Relaxed crystal structures

KSbP2Se6 (P21), relaxed in PBE:
{"group": "P2_1", "cell": {"a": 7.033, "b": 8.253, "c": 10.336, "beta": 91.73}, "sites": [["K", "2a", 0.1924, 0, 0.0102], ["Sb", "2a", 0.3156, 0.7118, 0.4851], ["P", "2a", 0.1913, 0.3012, 0.3296], ["P", "2a", 0.2917, 0.5077, 0.2011], ["Se", "2a", 0.0799, 0.7105, 0.7498], ["Se", "2a", 0.0819, 0.7002, 0.2327], ["Se", "2a", 0.1603, 0.4194, 0.5267], ["Se", "2a", 0.3232, 0.4189, 0.0079], ["Se", "2a", 0.412, 0.1064, 0.3287], ["Se", "2a", 0.4429, 0.0815, 0.6884]]}

Li3PS4 (Pmn21), relaxed in PBE:
{"group": "Pmn2_1", "cell": {"a": 7.774, "b": 6.622, "c": 6.222}, "sites": [["Li", "4b", 0.2434, 0.316, 0], ["Li", "2a", 0, 0.1445, 0.4909], ["P", "2a", 0, 0.818, 1.0005], ["S", "4b", 0.2184, 0.6725, 0.8914], ["S", "2a", 0, 0.112, 0.89], ["S", "2a", 0, 0.8094, 0.3327]]}

BaPS3 (P21/c), relaxed in PBE:
{"group": "P2_1/n", "cell": {"a": 6.846, "b": 7.919, "c": 9.99, "beta": 91.43}, "sites": [["Ba", "4e", 0.0425, 0.3967, 0.2463], ["P", "4e", 0.053, 0.1081, -0.063], ["S", "4e", -0.1585, 0.2892, -0.0471], ["S", "4e", 0.074, 0.016, -0.252], ["S", "4e", 0.3087, 0.1884, 0.025]]}

BaCaP2S6 (P21), relaxed in PBE:
{"group": "P2_1", "cell": {"a": 6.739, "b": 7.663, "c": 9.639, "beta": 92.23}, "sites": [["Ba", "2a", 0.2086, 0.01, 0.0015], ["Ca", "2a", 0.2807, 0.7821, 0.5004], ["P", "2a", 0.1839, 0.2954, 0.3291], ["P", "2a", 0.306, 0.5122, 0.2005], ["S", "2a", 0.0696, 0.7091, 0.7716], ["S", "2a", 0.0974, 0.7037, 0.2149], ["S", "2a", 0.1325, 0.409, 0.5146], ["S", "2a", 0.3257, 0.4214, 0.0028], ["S", "2a", 0.4004, 0.1073, 0.3294], ["S", "2a", 0.437, 0.0886, 0.6998]]}

CaMgP2S6 (P312), relaxed in PBE:
{"group": "P312", "cell": {"a": 6.332, "c": 7.747}, "sites": [["Mg", "1c", "1/3", "2/3", 0], ["Ca", "1e", "2/3", "1/3", 0], ["P", "2g", 0, 0, 0.1436], ["S", "6l", 0.2961, -0.0284, 0.2163]]}

LiMgPS4 (I-4), relaxed in PBE:
{"group": "I-4", "cell": {"a": 6.03, "c": 8.987}, "sites": [["P", "2a", 0, 0, 0], ["Mg", "2c", 0, 0.5, 0.25], ["Li", "2d", 0, 0.5, 0.75], ["S", "8g", 0.2097, 0.206, 0.1177]]}

LiBePS4 (I-4), relaxed in PBE:
{"group": "I-4", "cell": {"a": 5.635, "c": 8.613}, "sites": [["P", "2a", 0, 0, 0], ["Be", "2c", 0, 0.5, 0.25], ["Li", "2d", 0, 0.5, 0.75], ["S", "8g", 0.1979, 0.2471, 0.1223]]}

SrPS3 (P21/c), relaxed in PBE:
{"group": "P2_1/c", "cell": {"a": 6.798, "b": 7.682, "c": 11.485, "beta": 124.35}, "sites": [["Sr", "4e", 0.2121, 0.1147, 0.2499], ["P", "4e", 0.1291, 0.6067, 0.0658], ["S", "4e", 0.0864, 0.2025, 0.94], ["S", "4e", 0.2766, 0.688, 0.9618], ["S", "4e", 0.363, 0.503, 0.2595]]}

BaMgP2S6 (P21), relaxed in PBE:
{"group": "P2_1", "cell": {"a": 6.62, "b": 8.196, "c": 9.204, "beta": 100.15}, "sites": [["Ba", "2a", 0.2155, 0.01, 0.0122], ["Mg", "2a", 0.2113, 0.7489, 0.5449], ["P", "2a", 0.2212, 0.302, 0.3433], ["P", "2a", 0.3498, 0.5032, 0.2176], ["S", "2a", 0.0388, 0.7077, 0.7836], ["S", "2a", 0.1705, 0.7023, 0.2449], ["S", "2a", 0.1392, 0.3974, 0.5306], ["S", "2a", 0.2976, 0.4224, 0.004], ["S", "2a", 0.4413, 0.1254, 0.3552], ["S", "2a", 0.3503, 0.0288, 0.6962]]}

BaCaP2S6 (Pc), relaxed in PBE:
{"group": "Pn", "cell": {"a": 6.772, "b": 7.67, "c": 9.632, "beta": 92.14}, "sites": [["Ba", "2a", 0.038, 0.6455, 0.249], ["Ca", "2a", 0.9573, 0.8746, 0.7489], ["P", "2a", 0.0524, 0.3562, 0.9348], ["P", "2a", 0.9266, 0.1397, 0.0634], ["S", "2a", 0.8603, 0.5627, 0.9368], ["S", "2a", 0.1576, 0.9679, 0.0609], ["S", "2a", 0.0731, 0.2492, 0.7421], ["S", "2a", 0.8629, 0.2402, 0.2516], ["S", "2a", 0.3115, 0.4203, 0.0384], ["S", "2a", 0.6876, 0.0353, 0.9588]]}

BaCaP2S6 (P-1), relaxed in PBE:
{"group": "P-1", "cell": {"a": 6.787, "b": 7.758, "c": 9.535, "alpha": 88.21, "beta": 92.38, "gamma": 89.98}, "sites": [["Ba", "2i", 0.0356, 0.384, 0.25], ["Ca", "2i", 0.4626, 0.875, 0.2507], ["P", "2i", 0.0689, 0.1053, 0.9355], ["P", "2i", 0.4425, 0.6083, 0.5633], ["S", "2i", 0.8485, 0.2864, 0.9337], ["S", "2i", 0.6414, 0.8052, 0.5496], ["S", "2i", 0.1257, 0.0151, 0.7439], ["S", "2i", 0.4202, 0.499, 0.759], ["S", "2i", 0.3194, 0.1784, 0.0434], ["S", "2i", 0.1895, 0.6935, 0.4599]]}
